Relaxed crystal structures

Zn6Sb5 (R-3c), relaxed in r2SCAN+rVV10:
{"group": "R-3c", "cell": {"a": 12.086, "c": 12.212}, "sites": [["Zn", "36f", 0.0815, 0.2446, 0.4023], ["Sb", "12c", 0, 0, 0.1358], ["Sb", "18e", 0.3567, 0, 0.25]]}

NaZnSb (P4/nmm), relaxed in r2SCAN+rVV10:
{"group": "P4/nmm", "origin": 2, "cell": {"a": 4.396, "c": 7.392}, "sites": [["Zn", "2a", 0.75, 0.25, 0], ["Sb", "2c", 0.25, 0.25, 0.2238], ["Na", "2c", 0.25, 0.25, 0.6569]]}

RbZn2Sb2 (I4/mmm), relaxed in PBEsol:
{"group": "I4/mmm", "cell": {"a": 4.116, "c": 16.463}, "sites": [["Rb", "2a", 0, 0, 0], ["Zn", "4d", 0, 0.5, 0.25], ["Sb", "4e", 0, 0, 0.3562]]}

RbZn4Sb3 (P4/mmm), relaxed in r2SCAN+rVV10:
{"group": "P4/mmm", "cell": {"a": 4.38, "c": 10.992}, "sites": [["Rb", "1a", 0, 0, 0], ["Zn", "4i", 0, 0.5, 0.3423], ["Sb", "1b", 0, 0, 0.5], ["Sb", "2h", 0.5, 0.5, 0.2033]]}

RbNiZn4Sb2 (P4/mmm), relaxed in r2SCAN+rVV10:
{"group": "P4/mmm", "cell": {"a": 4.243, "c": 10.127}, "sites": [["Rb", "1a", 0, 0, 0], ["Zn", "4i", 0, 0.5, 0.3742], ["Ni", "1b", 0, 0, 0.5], ["Sb", "2h", 0.5, 0.5, 0.214]]}

RbZn4SiSb2 (P4/mmm), relaxed in r2SCAN+rVV10:
{"group": "P4/mmm", "cell": {"a": 4.222, "c": 10.66}, "sites": [["Rb", "1a", 0, 0, 0], ["Zn", "4i", 0, 0.5, 0.3667], ["Si", "1b", 0, 0, 0.5], ["Sb", "2h", 0.5, 0.5, 0.2121]]}

ZnSb (P4/nmm), relaxed in r2SCAN+rVV10:
{"group": "P4/nmm", "origin": 2, "cell": {"a": 3.955, "c": 5.879}, "sites": [["Zn", "2a", 0.75, 0.25, 0], ["Sb", "2c", 0.25, 0.25, 0.3188]]}

Rb3Zn6Ge2Sb4 (I4/mmm), relaxed in r2SCAN+rVV10:
{"group": "I4/mmm", "cell": {"a": 3.964, "c": 50.558}, "sites": [["Rb", "2a", 0, 0, 0], ["Rb", "4e", 0, 0, 0.3361], ["Zn", "8g", 0, 0.5, 0.0777], ["Zn", "4d", 0, 0.5, 0.25], ["Ge", "4e", 0, 0, 0.4549], ["Sb", "4e", 0, 0, 0.1156], ["Sb", "4e", 0, 0, 0.2143]]}

KZn2Sb2 (I4/mmm), relaxed in r2SCAN+rVV10:
{"group": "I4/mmm", "cell": {"a": 4.095, "c": 16.106}, "sites": [["K", "2a", 0, 0, 0], ["Zn", "4d", 0, 0.5, 0.25], ["Sb", "4e", 0, 0, 0.3598]]}

K3Zn6Sb4As2 (I4/mmm), relaxed in r2SCAN+rVV10:
{"group": "I4/mmm", "cell": {"a": 4.022, "c": 47.263}, "sites": [["K", "2a", 0, 0, 0], ["K", "4e", 0, 0, 0.3366], ["Zn", "8g", 0, 0.5, 0.0746], ["Zn", "4d", 0, 0.5, 0.25], ["As", "4e", 0, 0, 0.4567], ["Sb", "4e", 0, 0, 0.1145], ["Sb", "4e", 0, 0, 0.2122]]}

KZn3Sb2As (P4/nmm), relaxed in r2SCAN+rVV10:
{"group": "P4/nmm", "origin": 2, "cell": {"a": 3.972, "c": 22.158}, "sites": [["K", "2c", 0.25, 0.25, 0.3109], ["Zn", "4f", 0.75, 0.25, 0.1195], ["Zn", "2b", 0.75, 0.25, 0.5], ["As", "2c", 0.25, 0.25, 0.0517], ["Sb", "2c", 0.25, 0.25, 0.7932], ["Sb", "2c", 0.25, 0.25, 0.5816]]}

KZn3Sb2As (P4/nmm), relaxed in r2SCAN+rVV10:
{"group": "P4/nmm", "origin": 2, "cell": {"a": 3.975, "c": 21.599}, "sites": [["K", "2c", 0.25, 0.25, 0.3009], ["Zn", "4f", 0.75, 0.25, 0.1439], ["Zn", "2b", 0.75, 0.25, 0.5], ["Sb", "2c", 0.25, 0.25, 0.0548], ["As", "2c", 0.25, 0.25, 0.7863], ["Sb", "2c", 0.25, 0.25, 0.5842]]}

K3Zn8Sb6As2 (I4/mmm), relaxed in r2SCAN+rVV10:
{"group": "I4/mmm", "cell": {"a": 4.03, "c": 58.145}, "sites": [["K", "2a", 0, 0, 0], ["K", "4e", 0, 0, 0.3579], ["Zn", "8g", 0, 0.5, 0.0701], ["Zn", "8g", 0, 0.5, 0.2001], ["Sb", "4e", 0, 0, 0.4607], ["Sb", "4e", 0, 0, 0.1009], ["Sb", "4e", 0, 0, 0.2666], ["As", "4e", 0, 0, 0.1748]]}

RbZn4Sb4 (Cmmm), relaxed in r2SCAN+rVV10:
{"group": "Cmmm", "cell": {"a": 5.55, "b": 17.795, "c": 5.519}, "sites": [["Rb", "2a", 0, 0, 0], ["Zn", "8m", 0.25, 0.25, 0.2509], ["Sb", "4i", 0, 0.3546, 0], ["Sb", "4j", 0, 0.145, 0.5]]}

RbZn3Sb3 (Fmmm), relaxed in r2SCAN+rVV10:
{"group": "Fmmm", "cell": {"a": 5.598, "b": 16.946, "c": 17.471}, "sites": [["Rb", "8h", 0, 0.3459, 0], ["Zn", "8f", 0.25, 0.25, 0.25], ["Zn", "16k", 0.25, 0.0833, 0.25], ["Sb", "8i", 0, 0, 0.3543], ["Sb", "16m", 0, 0.1662, 0.1449]]}

RbZn3Sb3 (Fmmm), relaxed in r2SCAN:
{"group": "Fmmm", "cell": {"a": 5.635, "b": 17.089, "c": 17.774}, "sites": [["Rb", "8h", 0, 0.3483, 0], ["Zn", "8f", 0.25, 0.25, 0.25], ["Zn", "16k", 0.25, 0.0834, 0.25], ["Sb", "8i", 0, 0, 0.3521], ["Sb", "16m", 0, 0.1667, 0.1469]]}
